Relaxed structures: P-43m Cu3TaTe4(100) on I-42m Cu2HgSiTe4(001)

2 cells of Cu3TaTe4(100) on 2 of Cu2HgSiTe4(001), with [010] along [100]; the film is strained by +3.6% and +3.6% in the plane and −2.5% along its normal. The learned potential PET-MAD placed the film on the substrate, for up to three pairs of terminations. DFT then relaxed up to 6 Å on each side of the interface, with the rest of the substrate held and the rest of the film rigid, and the same atoms of each slab alone.

The interface (40 Cu, 8 Hg, 8 Si, 8 Ta and 64 Te atoms), relaxed in r2SCAN+rVV10:
128
Lattice="6.1213 0 0 0 12.2426 0 0 0 60.48" pbc="T T F"
Cu 3.059 0.046 7.767
Te 4.968 1.529 7.795
Te 1.196 4.625 7.795
Cu 3.059 6.167 7.767
Te 4.968 7.65 7.795
Te 1.196 10.746 7.795
Hg 3.053 3.045 9.292
Hg 3.053 9.167 9.292
Si 6.12 6.12 9.458
Si 6.12 12.241 9.458
Te 1.426 1.411 11.019
Te 4.687 4.706 11.011
Te 1.426 7.532 11.019
Te 4.687 10.828 11.011
Cu 3.061 0 12.363
Cu 0 3.061 12.363
Cu 3.061 6.121 12.363
Cu 0 9.182 12.363
Te 4.463 1.659 13.714
Te 1.659 4.463 13.714
Te 4.463 7.78 13.714
Te 1.659 10.584 13.714
Hg 0 0 15.312
Si 3.061 3.061 15.312
Hg 0 6.121 15.312
Si 3.061 9.182 15.312
Te 1.659 1.659 16.91
Te 4.463 4.463 16.91
Te 1.659 7.78 16.91
Te 4.463 10.584 16.91
Cu 3.061 0 18.26
Cu 0 3.061 18.26
Cu 3.061 6.121 18.26
Cu 0 9.182 18.26
Te 4.719 1.402 19.611
Te 1.402 4.719 19.611
Te 4.719 7.523 19.611
Te 1.402 10.84 19.611
Si 0 0 21.208
Hg 3.061 3.061 21.208
Si 0 6.121 21.208
Hg 3.061 9.182 21.208
Te 1.402 1.402 22.806
Te 4.719 4.719 22.806
Te 1.402 7.523 22.806
Te 4.719 10.84 22.806
Cu 3.061 0 24.157
Cu 0 3.061 24.157
Cu 3.061 6.121 24.157
Cu 0 9.182 24.157
Te 4.447 1.674 25.479
Te 1.653 4.464 25.516
Te 4.469 7.777 25.516
Te 1.675 10.566 25.479
Hg 6.117 12.238 26.977
Si 3.098 3.092 27.108
Hg 6.118 6.117 27.149
Si 3.021 9.145 27.107
Te 1.656 1.6 28.622
Te 4.463 10.633 28.625
Te 4.335 4.584 28.727
Te 1.785 7.649 28.725
Cu 0.004 3.143 29.728
Cu 6.112 9.083 29.727
Cu 3.059 12.238 30.077
Te 4.645 1.548 31.423
Te 1.466 4.591 31.43
Te 4.648 7.646 31.432
Te 1.47 10.688 31.421
Cu 3.033 3.07 32.879
Ta 3.056 6.118 32.868
Cu 3.079 9.166 32.88
Ta 3.057 12.24 32.896
Cu 6.119 12.239 32.923
Cu 6.119 6.117 32.952
Te 1.511 1.555 34.379
Te 4.587 4.553 34.378
Te 1.526 7.683 34.379
Te 4.602 10.681 34.379
Cu 3.056 6.117 35.775
Cu 3.056 12.238 35.775
Te 4.615 1.56 37.178
Te 1.493 4.555 37.175
Te 4.615 7.682 37.178
Te 1.493 10.676 37.175
Cu 6.119 -0.001 38.651
Cu 3.049 3.056 38.656
Ta 3.054 6.117 38.651
Cu 6.119 6.121 38.651
Cu 3.049 9.177 38.656
Ta 3.054 12.239 38.651
Te 1.498 1.551 40.135
Te 4.612 4.562 40.13
Te 1.498 7.673 40.135
Te 4.612 10.684 40.13
Cu 3.056 6.117 41.536
Cu 3.056 12.238 41.536
Te 4.615 1.56 42.939
Te 1.493 4.555 42.936
Te 4.615 7.682 42.939
Te 1.493 10.676 42.936
Cu 6.119 -0.001 44.412
Cu 3.049 3.056 44.418
Ta 3.054 6.117 44.412
Cu 6.119 6.121 44.412
Cu 3.049 9.177 44.418
Ta 3.054 12.239 44.412
Te 1.498 1.551 45.896
Te 4.612 4.562 45.892
Te 1.498 7.673 45.896
Te 4.612 10.684 45.892
Cu 3.056 6.117 47.298
Cu 3.056 12.238 47.298
Te 4.593 1.555 48.709
Te 1.484 4.564 48.686
Te 4.617 7.674 48.69
Te 1.509 10.685 48.705
Ta 3.051 6.118 50.141
Cu 6.116 0.003 50.18
Cu 2.999 3.041 50.183
Cu 6.115 6.12 50.18
Cu 3.099 9.196 50.182
Ta 3.051 12.239 50.227
Te 1.497 1.535 51.676
Te 4.633 4.519 51.66
Te 1.471 7.719 51.661
Te 4.611 10.7 51.67
Cu 3.052 6.119 52.73

The strained slab of P-43m Cu3TaTe4(100) alone (24 Cu, 8 Ta and 32 Te atoms), relaxed in r2SCAN+rVV10:
64
Lattice="6.1213 0 0 0 12.2426 0 0 0 35.84" pbc="T T F"
Cu 3.057 0 6.726
Te 4.638 1.6 7.797
Te 1.5 4.58 7.777
Te 4.615 7.659 7.783
Te 1.477 10.639 7.794
Ta 3.055 6.12 9.227
Cu 3.002 3.08 9.275
Cu 0 6.113 9.275
Cu 3.106 9.157 9.275
Ta 3.056 12.241 9.313
Cu 6.12 12.237 9.274
Te 4.597 4.563 10.748
Te 1.489 1.551 10.768
Te 1.511 7.674 10.75
Te 4.62 10.685 10.765
Cu 3.06 -0.001 12.159
Cu 3.06 6.121 12.159
Te 4.618 1.564 13.561
Te 1.496 4.558 13.558
Te 4.618 7.685 13.561
Te 1.496 10.68 13.558
Cu 0.001 0.003 15.034
Ta 3.058 0 15.034
Cu 3.053 3.06 15.04
Cu 0.001 6.124 15.034
Ta 3.058 6.121 15.034
Cu 3.053 9.181 15.04
Te 1.502 1.555 16.518
Te 4.615 4.566 16.514
Te 1.502 7.676 16.518
Te 4.615 10.687 16.514
Cu 3.06 -0.001 17.92
Cu 3.06 6.121 17.92
Te 4.618 1.564 19.323
Te 1.496 4.558 19.32
Te 4.618 7.685 19.323
Te 1.496 10.68 19.32
Cu 0.001 0.003 20.796
Ta 3.058 0 20.796
Cu 3.053 3.06 20.801
Cu 0.001 6.124 20.796
Ta 3.058 6.121 20.796
Cu 3.053 9.181 20.801
Te 1.502 1.555 22.28
Te 4.615 4.566 22.276
Te 1.502 7.676 22.28
Te 4.615 10.687 22.276
Cu 3.06 -0.001 23.682
Cu 3.06 6.121 23.682
Te 4.597 1.558 25.092
Te 1.488 4.568 25.07
Te 4.62 7.677 25.073
Te 1.513 10.689 25.089
Ta 3.055 6.122 26.525
Ta 3.055 0 26.61
Cu 6.12 0.006 26.563
Cu 3.003 3.045 26.567
Cu 6.119 6.124 26.563
Cu 3.103 9.199 26.566
Te 4.636 4.522 28.044
Te 1.474 7.723 28.044
Te 1.5 1.538 28.06
Te 4.614 10.703 28.054
Cu 3.055 6.123 29.114
